Relaxed structures: GaN/Al0.6875Ga0.3125N on GaN(0001)

Each layer is strained to the substrate's lattice, and an alloy is one quasirandom cell.

A superlattice of the two layers (Al18Ga30N48), relaxed in r2SCAN:
96
Lattice="6.364 0 0 -3.182 5.5114 0 0 0 30.5322" pbc="T T T"
N 0.004 1.839 0.625
N 3.179 1.839 0.626
N -1.591 4.594 0.619
N 1.591 4.59 0.622
Ga 1.591 0.918 1.27
Ga 4.774 0.918 1.261
Ga 0 3.675 1.267
Ga 3.183 3.676 1.267
N 1.591 0.918 3.23
N 4.773 0.919 3.225
N 0 3.675 3.228
N 3.183 3.675 3.228
Ga -0.001 1.837 3.86
Ga 3.183 1.837 3.859
Ga -1.591 4.593 3.862
Ga 1.591 4.594 3.859
N 0 1.837 5.823
N 3.182 1.837 5.823
N -1.591 4.593 5.825
N 1.591 4.593 5.823
Ga 1.591 0.919 6.456
Ga 4.773 0.919 6.456
Ga 0 3.674 6.456
Ga 3.182 3.674 6.456
N 1.591 0.919 8.419
N 4.773 0.919 8.419
N 0 3.674 8.419
N 3.181 3.674 8.419
Ga -0.001 1.837 9.052
Ga 3.182 1.837 9.053
Ga -1.591 4.593 9.05
Ga 1.591 4.593 9.053
N -0.001 1.837 11.015
N 3.182 1.837 11.015
N -1.591 4.593 11.011
N 1.591 4.593 11.016
Ga 1.59 0.917 11.645
Ga -0.002 3.675 11.645
Ga 3.183 3.675 11.645
Ga 4.773 0.919 11.65
N 1.59 0.916 13.606
N 4.773 0.918 13.616
N -0.003 3.675 13.606
N 3.184 3.675 13.605
Ga 0.003 1.839 14.242
Ga 3.178 1.839 14.24
Ga -1.591 4.592 14.248
Ga 1.59 4.589 14.238
N 0.035 1.858 16.206
N 3.145 1.857 16.201
N -1.591 4.592 16.222
N 1.59 4.55 16.202
Al 1.592 0.917 16.783
Ga 4.771 0.916 16.786
Al -0.001 3.676 16.784
Al 3.181 3.674 16.78
N 1.593 0.918 18.678
N 4.77 0.917 18.739
N 0 3.676 18.682
N 3.18 3.674 18.673
Al -1.595 4.592 19.249
Al 0.006 1.839 19.252
Al 3.175 1.843 19.261
Al 1.594 4.585 19.265
N 0.005 1.837 21.135
N -1.627 4.575 21.143
N 3.177 1.878 21.154
N 1.626 4.57 21.162
Ga 1.592 0.915 21.78
Ga 4.772 0.922 21.771
Ga -0.006 3.675 21.773
Al 3.187 3.673 21.769
N 1.592 0.915 23.747
N 4.774 0.959 23.732
N -0.037 3.655 23.728
N 3.223 3.654 23.67
Al 0.004 1.838 24.301
Al 3.179 1.845 24.291
Al -1.596 4.59 24.3
Ga 1.598 4.586 24.293
N 0.036 1.859 26.192
N 3.146 1.863 26.185
N -1.594 4.592 26.205
N 1.594 4.551 26.243
Al 1.592 0.919 26.781
Ga 4.772 0.926 26.794
Al -0.006 3.672 26.79
Al 3.188 3.672 26.797
N 1.592 0.919 28.68
N 4.773 0.922 28.744
N -0.003 3.673 28.686
N 3.185 3.672 28.689
Al 0.007 1.84 29.266
Al 3.176 1.84 29.269
Al -1.59 4.594 29.258
Al 1.591 4.586 29.263
